Relaxed structures: F-43m InAs(110) on P63/m Ba4Ta2O9(10-10)

4 cells of InAs(110) on 1 of Ba4Ta2O9(10-10), with [001] along [1-210]; the film is strained by −0.3% and −4.7% in the plane and +1.6% along its normal. The learned potential PET-MAD placed the film on the substrate, for up to three pairs of terminations. DFT then relaxed up to 6 Å on each side of the interface, with the rest of the substrate held and the rest of the film rigid, and the same atoms of each slab alone.

The interface (44 As, 32 Ba, 44 In, 72 O and 16 Ta atoms), relaxed in r2SCAN+rVV10:
208
Lattice="6.0694 0 0 0 16.4172 0 0 0 60.48" pbc="T T F"
O 5.56 9.933 6.926
Ba 3.077 10.426 6.93
Ba 3.089 14.191 6.929
O 5.569 14.692 6.932
O 1.23 12.307 7.554
O 4.557 12.311 7.996
Ta 0.007 10.805 8.474
Ta 0.015 13.809 8.476
O 1.645 9.925 8.932
O 1.654 14.685 8.936
O 4.831 10.023 9.686
O 4.841 14.597 9.689
O 0.296 12.307 10.047
Ba 3.052 8.214 10.335
Ba 3.039 12.316 10.315
Ba 3.061 16.407 10.327
Ba 3.114 4.103 10.677
O 5.847 4.1 10.664
O 1.495 1.842 11.036
O 1.492 6.356 11.034
O 4.533 1.688 11.534
O 4.531 6.513 11.534
Ta 0.064 2.595 11.998
Ta 0.062 5.605 12
Ba 6.059 10.38 12.01
Ba 6.061 14.256 12.012
O 2.642 9.966 12.141
O 2.644 14.663 12.141
O 1.482 4.101 12.686
O 4.198 12.313 12.784
O 4.834 4.1 13.035
O 1.576 12.313 13.287
O 0.415 1.774 13.685
O 0.415 6.435 13.685
Ba 3.035 2.171 13.795
Ba 3.035 6.038 13.795
Ta 3.035 10.827 13.795
Ta 3.035 13.799 13.795
O 4.665 9.983 14.256
O 4.665 14.643 14.256
O 1.82 9.983 14.976
O 1.82 14.643 14.976
O 3.325 12.313 15.313
Ba 0 0 15.547
Ba 0 4.104 15.547
Ba 0 8.209 15.547
Ba 0 12.313 15.547
O 2.745 4.104 15.782
O 4.249 1.774 16.118
O 4.249 6.435 16.118
O 1.405 1.774 16.838
O 1.405 6.435 16.838
Ta 3.035 2.618 17.299
Ta 3.035 5.59 17.299
Ba 3.035 10.379 17.299
Ba 3.035 14.246 17.299
O 5.654 9.983 17.409
O 5.654 14.643 17.409
O 4.494 4.104 17.807
O 1.169 12.313 18.042
O 1.866 4.104 18.309
O 4.61 12.313 18.544
O 3.45 1.774 18.942
O 3.45 6.435 18.942
Ba 0 2.171 19.051
Ba 0 6.038 19.051
Ta 0 10.827 19.051
Ta 0 13.799 19.051
O 1.63 9.983 19.513
O 1.63 14.643 19.513
O 4.855 9.983 20.232
O 4.855 14.643 20.232
O 0.29 12.313 20.569
Ba 3.035 0 20.803
Ba 3.035 4.104 20.803
Ba 3.035 8.209 20.803
Ba 3.035 12.313 20.803
O 5.779 4.104 21.038
O 1.214 1.774 21.375
O 1.214 6.435 21.375
O 4.439 1.774 22.094
O 4.439 6.435 22.094
Ta 0 2.618 22.556
Ta 0 5.59 22.556
Ba 0 10.379 22.556
Ba 0 14.246 22.556
O 2.619 9.983 22.665
O 2.619 14.643 22.665
O 1.449 4.105 23.104
O 4.255 12.314 23.297
O 4.892 4.105 23.564
O 1.558 12.313 23.673
O 0.383 1.755 24.212
O 0.383 6.455 24.211
Ba 3.048 2.137 24.321
Ba 3.048 6.075 24.32
Ta 2.982 10.817 24.343
Ta 2.982 13.812 24.343
O 4.585 9.902 24.792
O 4.585 14.728 24.793
O 1.564 10.079 25.336
O 1.563 14.55 25.335
O 3.304 12.314 25.677
Ba 6.006 12.314 25.713
Ba 0.013 4.107 25.981
Ba 6.062 8.26 26.029
Ba 6.063 16.37 26.031
O 2.857 4.107 26.236
O 4.359 1.81 26.778
O 4.354 6.408 26.773
O 1.472 1.732 27.22
O 1.468 6.481 27.219
Ta 3.008 2.645 27.806
Ta 3.007 5.573 27.806
O 4.463 4.111 28.332
O 1.74 4.108 28.544
Ba 5.971 2.172 29.277
Ba 5.97 6.05 29.278
O 3.348 1.867 29.543
O 3.345 6.356 29.54
As 1.096 12.325 31.224
As 1.105 8.315 31.338
As 1.105 16.333 31.342
In 2.689 1.992 31.581
As 1.178 4.115 31.574
In 2.688 6.238 31.58
In 2.489 10.332 32.041
In 2.49 14.317 32.043
In 5.952 0.063 33.648
In 5.952 8.172 33.645
In 5.933 12.326 33.593
As 4.321 2.075 33.653
As 4.321 6.16 33.651
In 5.948 4.117 33.771
As 4.372 10.256 33.785
As 4.373 14.395 33.787
As 1.278 0.013 35.881
In 2.891 2.047 35.867
As 1.319 4.119 35.942
In 2.892 6.19 35.867
As 1.277 8.223 35.879
In 2.852 10.286 35.932
As 1.253 12.326 35.854
In 2.851 14.367 35.932
In 5.912 0.014 38.076
As 4.327 2.067 38.076
In 5.912 4.118 38.076
As 4.327 6.171 38.076
In 5.912 8.223 38.076
As 4.327 10.275 38.076
In 5.912 12.327 38.076
As 4.327 14.38 38.076
As 1.292 0.014 40.263
In 2.877 2.066 40.263
As 1.292 4.119 40.263
In 2.877 6.171 40.263
As 1.292 8.223 40.263
In 2.877 10.275 40.263
As 1.292 12.327 40.263
In 2.877 14.379 40.263
As 4.327 2.067 42.45
As 4.327 6.171 42.45
As 4.327 10.275 42.45
As 4.327 14.38 42.45
In 5.912 0.014 42.45
In 5.912 4.118 42.45
In 5.912 8.223 42.45
In 5.912 12.327 42.45
As 1.292 0.014 44.637
In 2.877 2.066 44.637
As 1.292 4.119 44.637
In 2.877 6.171 44.637
As 1.292 8.223 44.637
In 2.877 10.275 44.637
As 1.292 12.327 44.637
In 2.877 14.379 44.637
In 5.912 0.014 46.824
As 4.327 2.067 46.823
In 5.912 4.118 46.824
As 4.327 6.171 46.823
In 5.912 8.223 46.824
As 4.327 10.275 46.823
In 5.912 12.327 46.824
As 4.327 14.38 46.823
As 1.257 0.017 49.035
In 2.852 2.069 48.97
As 1.257 4.122 49.035
In 2.852 6.174 48.97
As 1.257 8.226 49.035
In 2.852 10.278 48.97
As 1.257 12.33 49.035
In 2.852 14.382 48.97
As 4.333 2.072 51.149
As 4.333 6.177 51.149
As 4.333 10.281 51.149
As 4.333 14.385 51.149
In 5.923 0.02 51.288
In 5.923 4.124 51.288
In 5.923 8.228 51.288
In 5.923 12.333 51.288
In 2.424 2.071 52.886
In 2.424 6.176 52.886
In 2.424 10.28 52.886
In 2.424 14.384 52.886
As 1.07 0.018 53.65
As 1.07 4.123 53.65
As 1.07 8.227 53.65
As 1.07 12.332 53.65

The strained slab of F-43m InAs(110) alone (44 As and 44 In atoms), relaxed in r2SCAN+rVV10:
88
Lattice="6.0694 0 0 0 16.4172 0 0 0 35.84" pbc="T T F"
As 1.053 0.025 6.719
As 1.052 4.129 6.718
As 1.052 8.233 6.718
As 1.052 12.337 6.718
In 2.405 2.078 7.483
In 2.404 6.182 7.483
In 2.404 10.287 7.483
In 2.405 14.391 7.483
In 5.905 0.023 9.079
In 5.905 4.127 9.079
In 5.905 8.231 9.079
In 5.905 12.336 9.079
As 4.311 2.075 9.223
As 4.312 6.179 9.222
As 4.312 10.284 9.223
As 4.312 14.388 9.222
As 1.236 0.027 11.336
As 1.236 4.131 11.335
As 1.237 8.235 11.336
As 1.237 12.34 11.336
In 2.832 2.079 11.4
In 2.832 6.183 11.4
In 2.833 10.288 11.4
In 2.832 14.392 11.4
In 5.891 0.026 13.548
As 4.306 2.078 13.548
In 5.891 4.13 13.548
As 4.306 6.183 13.548
In 5.891 8.235 13.548
As 4.306 10.287 13.548
In 5.891 12.339 13.548
As 4.306 14.391 13.548
As 1.271 0.026 15.735
In 2.856 2.078 15.735
As 1.271 4.131 15.735
In 2.856 6.182 15.735
As 1.271 8.235 15.735
In 2.856 10.287 15.735
As 1.271 12.339 15.735
In 2.856 14.391 15.735
In 5.891 0.026 17.922
As 4.306 2.078 17.922
In 5.891 4.13 17.922
As 4.306 6.183 17.922
In 5.891 8.235 17.922
As 4.306 10.287 17.922
In 5.891 12.339 17.922
As 4.306 14.391 17.922
As 1.271 0.026 20.108
In 2.856 2.078 20.109
As 1.271 4.131 20.108
In 2.856 6.182 20.109
As 1.271 8.235 20.108
In 2.856 10.287 20.109
As 1.271 12.339 20.108
In 2.856 14.391 20.109
In 5.891 0.026 22.296
As 4.306 2.078 22.295
In 5.891 4.13 22.296
As 4.306 6.183 22.295
In 5.891 8.235 22.296
As 4.306 10.287 22.295
In 5.891 12.339 22.296
As 4.306 14.391 22.295
In 2.83 2.081 24.442
In 2.83 6.186 24.442
In 2.83 10.29 24.442
In 2.83 14.394 24.442
As 1.236 0.029 24.507
As 1.236 4.133 24.507
As 1.236 8.238 24.507
As 1.236 12.342 24.507
As 4.312 2.084 26.62
As 4.312 6.188 26.62
As 4.312 10.293 26.62
As 4.312 14.397 26.62
In 5.902 0.031 26.76
In 5.902 4.136 26.76
In 5.902 8.24 26.76
In 5.902 12.344 26.76
In 2.402 2.083 28.358
In 2.402 6.187 28.358
In 2.402 10.292 28.358
In 2.402 14.396 28.358
As 1.048 0.03 29.122
As 1.048 4.135 29.122
As 1.048 8.239 29.122
As 1.048 12.343 29.122
